Relaxed structures from a DFT study of Ge on N's site in GaN (P63mc)

They can include metastable forms, forms that only their symmetry keeps from distorting, and reference structures, such as a clean host or a free molecule. Many lattices were held, and may come from another functional. Learned potentials proposed many of the starting structures, and made any amorphous part.

A supercell with the defect (78 Ga, 1 Ge and 77 N atoms, charge +1), relaxed in HSE06:
156
Lattice="11.1438 -2.7574 5.1846 -1.592 -8.2721 10.3692 6.3679 -5.5148 -10.3692" pbc="T T T"
N 7.964 -6.441 -8.417
Ga 6.357 -7.357 -7.801
N 6.353 -7.353 -5.856
N 9.573 -7.367 -5.851
N 4.747 -4.602 -5.855
N 12.733 -7.34 -5.789
Ga 7.964 -6.469 -5.275
Ga 6.378 -9.175 -5.191
Ga 9.553 -9.193 -5.177
Ga 4.779 -6.426 -5.193
Ga 11.134 -6.426 -5.175
N 6.309 -3.632 -3.359
N 7.961 -6.486 -3.34
N 6.369 -9.194 -3.236
N 9.552 -9.199 -3.227
N 12.734 -9.185 -3.226
N 15.911 -9.198 -3.244
N 4.791 -6.425 -3.23
N 11.124 -6.426 -3.218
N 3.182 -3.676 -3.231
Ga 7.954 -4.571 -2.991
Ga 4.777 -10.102 -2.594
Ga 7.958 -10.115 -2.598
Ga 11.148 -10.113 -2.597
Ga 14.323 -10.108 -2.59
Ga 6.382 -7.354 -2.61
Ga 9.534 -7.358 -2.602
Ga 15.899 -7.364 -2.614
Ga 12.72 -7.347 -2.585
Ga 4.791 -4.582 -2.62
Ge 7.958 -4.643 -0.73
N 6.359 -12.874 -0.637
N 4.753 -10.136 -0.642
N 7.956 -10.12 -0.64
N 11.167 -10.127 -0.645
N 14.328 -10.097 -0.636
N 6.345 -7.417 -0.642
N 9.572 -7.42 -0.636
N 3.198 -7.343 -0.636
N 12.718 -7.342 -0.63
N 4.755 -4.585 -0.644
N 11.167 -4.584 -0.636
N 3.184 -1.835 -0.64
Ga 4.767 -11.963 0.01
Ga 11.157 -11.951 -0.004
Ga 7.947 -11.949 -0.002
Ga 14.331 -11.928 0.001
Ga 6.339 -9.252 -0.004
Ga 9.579 -9.257 0
Ga 12.739 -9.183 0.001
Ga 4.792 -6.436 0.012
Ga 11.126 -6.437 0.014
Ga 14.318 -6.434 -0.004
Ga 3.14 -3.674 -0.004
Ga 1.589 -0.921 0.004
Ga 7.959 -6.751 0.182
Ga 6.096 -3.48 0.162
N 9.557 -14.703 1.943
N 11.152 -11.949 1.947
N 3.176 -9.187 1.947
N 6.361 -9.201 1.944
N 3.188 -3.687 1.946
N 4.767 -11.955 1.958
N 7.96 -11.95 1.95
N 14.333 -11.938 1.956
N 9.564 -9.206 1.952
N 12.741 -9.192 1.955
N 1.594 -6.434 1.955
N 4.785 -6.436 1.965
N 11.137 -6.437 1.966
N 6.334 -3.647 2.041
N 9.585 -3.65 2.046
N 7.96 -6.51 2.075
Ga 6.366 -12.872 2.575
Ga 9.561 -12.864 2.575
Ga 12.742 -12.851 2.599
Ga 4.764 -10.109 2.573
Ga 7.96 -10.106 2.575
Ga 11.156 -10.119 2.598
Ga 14.34 -10.1 2.593
Ga 3.18 -7.355 2.592
Ga 6.337 -7.389 2.65
Ga 9.583 -7.39 2.648
Ga 12.741 -7.358 2.586
Ga 1.592 -4.599 2.595
Ga 4.751 -4.615 2.639
Ga 7.957 -4.616 2.58
Ga 11.17 -4.616 2.638
Ga 3.195 -1.847 2.574
Ga 6.369 -1.793 2.649
N 6.367 -12.863 4.533
N 9.572 -12.875 4.519
N 12.737 -12.86 4.549
N 1.601 -10.11 4.546
N 4.771 -10.084 4.515
N 7.964 -10.082 4.518
N 12.727 -7.361 4.539
N 3.181 -7.348 4.545
N 1.596 -4.591 4.546
N 7.953 -4.603 4.536
N 14.314 -15.623 4.578
N 11.15 -10.112 4.55
N 6.356 -7.362 4.583
N 9.563 -7.361 4.581
N 4.774 -4.604 4.573
N 11.147 -4.607 4.571
Ga 4.733 -11.925 5.083
Ga 7.995 -11.923 5.09
Ga 12.728 -14.689 5.209
Ga 11.146 -11.947 5.188
Ga 14.325 -11.941 5.182
Ga 3.186 -9.182 5.181
Ga 6.366 -9.201 5.188
Ga 9.559 -9.197 5.196
Ga 12.743 -9.196 5.187
Ga 1.597 -6.427 5.184
Ga 4.77 -6.44 5.205
Ga 7.959 -6.439 5.187
Ga 11.148 -6.444 5.201
Ga 6.371 -3.676 5.191
Ga 9.54 -3.687 5.179
N 8.013 -11.907 7.019
N 12.72 -14.699 7.15
N 11.14 -11.947 7.143
N 3.18 -9.183 7.135
N 6.369 -9.198 7.145
N 9.555 -9.186 7.147
N 1.585 -6.437 7.136
N 4.776 -6.438 7.15
N 7.959 -6.431 7.141
N 11.151 -6.44 7.142
Ga 9.535 -12.854 7.759
Ga 12.73 -12.863 7.777
Ga 1.597 -10.11 7.771
Ga 4.771 -10.111 7.752
Ga 7.964 -10.113 7.761
Ga 11.144 -10.108 7.776
Ga -0.003 -7.353 7.779
Ga 6.371 -7.354 7.776
Ga 3.179 -7.347 7.771
Ga 9.552 -7.346 7.772
N 11.145 -10.102 9.735
N 4.752 -10.044 9.724
N 7.99 -10.046 9.732
N 3.178 -7.323 9.724
N 6.379 -7.346 9.731
N 9.56 -7.318 9.726
Ga 11.188 -11.938 10.374
Ga 6.373 -9.166 10.385
Ga 3.149 -9.131 10.365
Ga 9.592 -9.124 10.375
Ga 8.229 -11.756 10.536
N 11.142 -11.951 12.326
N 6.369 -9.183 12.337
N 9.55 -9.186 12.327
Ga 7.958 -10.068 13.017
